Relaxed structures from a DFT study of cyclo[CH(SiI3)CHCHCHCH] adsorbed on Si-terminated C54-TiSi2(111)

They can include metastable forms and reference structures, such as a clean host or a free molecule. Learned potentials proposed many of the starting structures, and made any amorphous part.

A slab (C5H5I3Si49Ti24), relaxed in rev-vdW-DF2 with the first 30 atoms held:
86
Lattice="11.8869 0 0 -3.2621 11.4608 0 0 0 25" pbc="T T F"
Si 0.07 2.651 6
Si 6.014 2.651 6
Si 2.945 6.471 6
Si 8.889 6.471 6
Si -0.123 10.292 6
Si 5.82 10.292 6
Si 3.042 1.896 6.934
Si 8.986 1.896 6.934
Si -0.026 5.716 6.934
Si 5.917 5.716 6.934
Si 2.849 9.536 6.934
Si 8.792 9.536 6.934
Ti 5.072 0.384 7.256
Ti 11.016 0.384 7.256
Ti 2.004 4.204 7.256
Ti 7.947 4.204 7.256
Ti -1.065 8.024 7.256
Ti 4.879 8.024 7.256
Ti -0.968 3.448 8.19
Ti 4.975 3.448 8.19
Ti 1.907 7.269 8.19
Ti 7.85 7.269 8.19
Ti -1.162 11.089 8.19
Ti 4.782 11.089 8.19
Si 1.062 1.936 8.512
Si 7.005 1.936 8.512
Si 3.937 5.757 8.512
Si 9.88 5.757 8.512
Si 0.868 9.577 8.512
Si 6.812 9.577 8.512
Si 3.974 1.214 9.449
Si -2.147 8.849 9.449
Si 9.931 1.204 9.471
Si 0.926 5.033 9.453
Si 6.88 5.024 9.46
Si 3.803 8.856 9.477
Si 8.871 3.448 9.739
Si 2.918 3.459 9.733
Si -0.15 7.274 9.721
Si 5.798 7.264 9.728
Si 8.676 11.1 9.718
Si 2.711 11.104 9.775
Si -0.041 2.7 10.549
Si 5.876 2.675 10.519
Si 2.816 6.534 10.537
Si 8.768 6.52 10.549
Si 5.717 10.329 10.48
Si -0.253 10.365 10.573
Ti 1.998 1.191 11.121
Ti -1.073 5.002 11.129
Ti 4.865 5.003 11.112
Ti 7.75 8.833 11.134
Ti 7.925 1.146 11.197
Ti 1.801 8.862 11.155
Ti 10.925 0.447 11.894
Ti 1.847 4.279 11.896
Ti 7.83 4.273 11.893
Ti -1.218 8.061 11.874
Ti 4.744 8.086 11.889
Ti 4.881 0.452 11.957
Si 0.759 6.579 12.246
Si 6.694 6.566 12.237
Si -2.197 10.403 12.248
Si 9.759 2.732 12.266
Si 3.791 2.774 12.276
Si 3.492 10.256 12.743
Si 5.906 10.305 12.791
Si 0.213 2.618 12.914
Si 6.121 2.69 12.852
Si 3.109 6.398 12.889
Si 9.025 6.426 12.921
Si 0.081 10.005 13.03
H 1.97 8.489 14.276
C 3.074 10.361 14.68
C 5.679 0.223 14.917
C 0.63 10.144 14.886
C 4.332 0.111 15.016
H 6.246 1.146 15.033
C 1.952 9.341 14.992
H 3.634 0.936 15.163
H 4.004 10.21 15.252
H -0.178 9.832 15.566
I 4.354 7.275 16.55
Si 2.156 8.416 16.623
I 0.36 6.722 16.688
I 2.034 9.906 18.571

A slab (C5H5I3Si49Ti24), relaxed in rev-vdW-DF2 with the first 30 atoms held:
86
Lattice="11.8869 0 0 -3.2621 11.4608 0 0 0 25" pbc="T T F"
Si 0.07 2.651 6
Si 6.014 2.651 6
Si 2.945 6.471 6
Si 8.889 6.471 6
Si -0.123 10.292 6
Si 5.82 10.292 6
Si 3.042 1.896 6.934
Si 8.986 1.896 6.934
Si -0.026 5.716 6.934
Si 5.917 5.716 6.934
Si 2.849 9.536 6.934
Si 8.792 9.536 6.934
Ti 5.072 0.384 7.256
Ti 11.016 0.384 7.256
Ti 2.004 4.204 7.256
Ti 7.947 4.204 7.256
Ti -1.065 8.024 7.256
Ti 4.879 8.024 7.256
Ti -0.968 3.448 8.19
Ti 4.975 3.448 8.19
Ti 1.907 7.269 8.19
Ti 7.85 7.269 8.19
Ti -1.162 11.089 8.19
Ti 4.782 11.089 8.19
Si 1.062 1.936 8.512
Si 7.005 1.936 8.512
Si 3.937 5.757 8.512
Si 9.88 5.757 8.512
Si 0.868 9.577 8.512
Si 6.812 9.577 8.512
Si 6.865 5.029 9.449
Si -2.163 8.855 9.45
Si 4.006 1.204 9.46
Si 9.938 1.212 9.453
Si 0.927 5.035 9.477
Si 3.794 8.844 9.471
Si 2.923 3.444 9.727
Si 8.862 3.453 9.721
Si 5.801 7.28 9.718
Si 2.734 11.088 9.739
Si 8.667 11.1 9.734
Si -0.164 7.284 9.775
Si -0.059 2.713 10.537
Si 5.893 2.7 10.549
Si 2.842 6.509 10.48
Si -0.261 10.316 10.519
Si 5.708 10.34 10.549
Si 8.758 6.545 10.572
Ti 1.99 1.183 11.112
Ti 7.939 1.182 11.129
Ti 4.875 5.013 11.134
Ti 7.748 8.831 11.122
Ti -1.075 5.041 11.155
Ti 1.788 8.786 11.197
Ti 4.955 0.453 11.893
Ti 10.859 0.458 11.896
Ti 7.794 4.241 11.874
Ti 1.869 4.265 11.888
Ti 4.786 8.087 11.894
Ti -1.254 8.093 11.957
Si 3.819 2.746 12.237
Si 9.77 2.759 12.246
Si 6.812 6.582 12.247
Si -2.346 10.415 12.276
Si 3.621 10.372 12.265
Si 0.616 6.432 12.744
Si 3.03 6.484 12.791
Si 0.234 2.577 12.889
Si 6.15 2.606 12.921
Si -0.016 10.331 12.852
Si 5.962 10.258 12.915
Si 9.09 6.19 13.028
H -0.917 4.668 14.276
C 0.197 6.533 14.681
C 9.639 6.331 14.884
C -0.453 7.86 14.916
C -0.931 5.521 14.991
C -1.8 7.757 15.012
H 0.121 8.78 15.031
H 9.393 8.586 15.158
H 1.126 6.377 15.253
H 8.829 6.025 15.564
I 1.452 3.435 16.552
Si -0.736 4.595 16.623
I 9.34 2.917 16.69
I -0.846 6.088 18.57

A slab (C5H5I3Si49Ti24), relaxed in rev-vdW-DF2 with the first 30 atoms held:
86
Lattice="11.8869 0 0 -3.2621 11.4608 0 0 0 25" pbc="T T F"
Si 0.07 2.651 6
Si 6.014 2.651 6
Si 2.945 6.471 6
Si 8.889 6.471 6
Si -0.123 10.292 6
Si 5.82 10.292 6
Si 3.042 1.896 6.934
Si 8.986 1.896 6.934
Si -0.026 5.716 6.934
Si 5.917 5.716 6.934
Si 2.849 9.536 6.934
Si 8.792 9.536 6.934
Ti 5.072 0.384 7.256
Ti 11.016 0.384 7.256
Ti 2.004 4.204 7.256
Ti 7.947 4.204 7.256
Ti -1.065 8.024 7.256
Ti 4.879 8.024 7.256
Ti -0.968 3.448 8.19
Ti 4.975 3.448 8.19
Ti 1.907 7.269 8.19
Ti 7.85 7.269 8.19
Ti -1.162 11.089 8.19
Ti 4.782 11.089 8.19
Si 1.062 1.936 8.512
Si 7.005 1.936 8.512
Si 3.937 5.757 8.512
Si 9.88 5.757 8.512
Si 0.868 9.577 8.512
Si 6.812 9.577 8.512
Si 0.908 5.031 9.444
Si 3.997 1.209 9.477
Si 9.932 1.208 9.452
Si 6.865 5.025 9.471
Si 3.808 8.847 9.462
Si -2.142 8.854 9.456
Si 8.869 3.458 9.723
Si -0.148 7.279 9.738
Si 5.8 7.268 9.74
Si 2.731 11.089 9.737
Si 8.668 11.094 9.728
Si 2.914 3.451 9.757
Si 5.904 2.685 10.484
Si 2.806 6.499 10.518
Si 8.779 6.524 10.549
Si 5.699 10.343 10.547
Si -0.249 10.35 10.541
Si -0.067 2.71 10.57
Ti 7.941 1.194 11.141
Ti -1.068 5.007 11.12
Ti 1.797 8.822 11.124
Ti 7.746 8.826 11.131
Ti 1.996 1.22 11.163
Ti 4.856 4.968 11.185
Ti 10.868 0.439 11.883
Ti 4.93 0.465 11.894
Ti 1.822 4.261 11.879
Ti 7.847 4.269 11.899
Ti -1.217 8.102 11.899
Ti 4.752 8.097 11.895
Si 9.873 2.765 12.247
Si 0.729 6.579 12.28
Si 6.688 6.557 12.263
Si -2.32 10.405 12.259
Si 3.613 10.394 12.25
Si 3.639 2.639 12.784
Si 6.06 2.691 12.796
Si 9.034 6.431 12.914
Si 3.07 6.473 12.86
Si 0.018 10.255 12.896
Si 5.949 10.261 12.916
Si 0.287 2.427 13.035
H 1.838 4.505 14.242
C 3.233 2.833 14.753
C 0.808 2.651 14.933
C 1.958 3.678 14.98
C 2.824 1.495 15.246
H 4.146 3.248 15.207
C 1.475 1.388 15.342
H 3.535 0.692 15.445
H -0.106 2.922 15.486
H 0.928 0.487 15.622
I -0.031 6.211 16.317
I 3.996 6.141 16.509
Si 1.95 4.744 16.559
I 1.835 3.477 18.657

A slab (C5H5I3Si49Ti24), relaxed in rev-vdW-DF2 with the first 30 atoms held:
86
Lattice="11.8869 0 0 -3.2621 11.4608 0 0 0 25" pbc="T T F"
Si 0.07 2.651 6
Si 6.014 2.651 6
Si 2.945 6.471 6
Si 8.889 6.471 6
Si -0.123 10.292 6
Si 5.82 10.292 6
Si 3.042 1.896 6.934
Si 8.986 1.896 6.934
Si -0.026 5.716 6.934
Si 5.917 5.716 6.934
Si 2.849 9.536 6.934
Si 8.792 9.536 6.934
Ti 5.072 0.384 7.256
Ti 11.016 0.384 7.256
Ti 2.004 4.204 7.256
Ti 7.947 4.204 7.256
Ti -1.065 8.024 7.256
Ti 4.879 8.024 7.256
Ti -0.968 3.448 8.19
Ti 4.975 3.448 8.19
Ti 1.907 7.269 8.19
Ti 7.85 7.269 8.19
Ti -1.162 11.089 8.19
Ti 4.782 11.089 8.19
Si 1.062 1.936 8.512
Si 7.005 1.936 8.512
Si 3.937 5.757 8.512
Si 9.88 5.757 8.512
Si 0.868 9.577 8.512
Si 6.812 9.577 8.512
Si 3.993 1.212 9.456
Si 9.941 1.21 9.456
Si 0.927 5.029 9.455
Si 6.866 5.035 9.461
Si -2.142 8.853 9.457
Si 3.79 8.866 9.457
Si 2.917 3.447 9.728
Si 8.861 3.452 9.734
Si -0.148 7.276 9.736
Si 5.778 7.289 9.744
Si 2.719 11.103 9.73
Si 8.673 11.094 9.73
Si -0.05 2.696 10.546
Si 5.888 2.697 10.544
Si 2.821 6.535 10.503
Si 8.787 6.536 10.546
Si -0.246 10.339 10.536
Si 5.7 10.344 10.522
Ti 1.993 1.178 11.122
Ti 7.935 1.186 11.13
Ti -1.076 4.999 11.123
Ti 4.855 5.002 11.132
Ti 1.791 8.822 11.138
Ti 7.745 8.835 11.139
Ti 4.92 0.445 11.905
Ti 10.894 0.467 11.886
Ti 1.847 4.253 11.886
Ti 7.816 4.256 11.904
Ti -1.218 8.089 11.896
Ti 4.757 8.082 12.006
Si 6.723 6.544 12.18
Si 3.626 10.399 12.216
Si 3.806 2.745 12.261
Si 9.763 2.746 12.26
Si 0.718 6.562 12.267
Si -2.332 10.393 12.279
Si 3.042 6.367 12.832
Si 0.213 2.605 12.913
Si 6.143 2.617 12.903
Si 9.045 6.401 12.914
Si -0.008 10.253 12.902
Si 5.945 10.336 12.867
H 2.274 8.835 14.399
I 5.403 7.721 15.145
H 3.811 10.914 15.238
C 2.219 9.276 15.417
C 2.8 10.644 15.539
H 0.118 8.596 16.008
C 0.837 9.411 15.961
C 1.879 11.451 16.139
H 5.282 1.042 16.384
Si 3.237 8.038 16.436
C 0.672 10.692 16.399
I 2.098 5.847 16.451
H -0.23 11.095 16.858
I 3.698 8.811 18.712
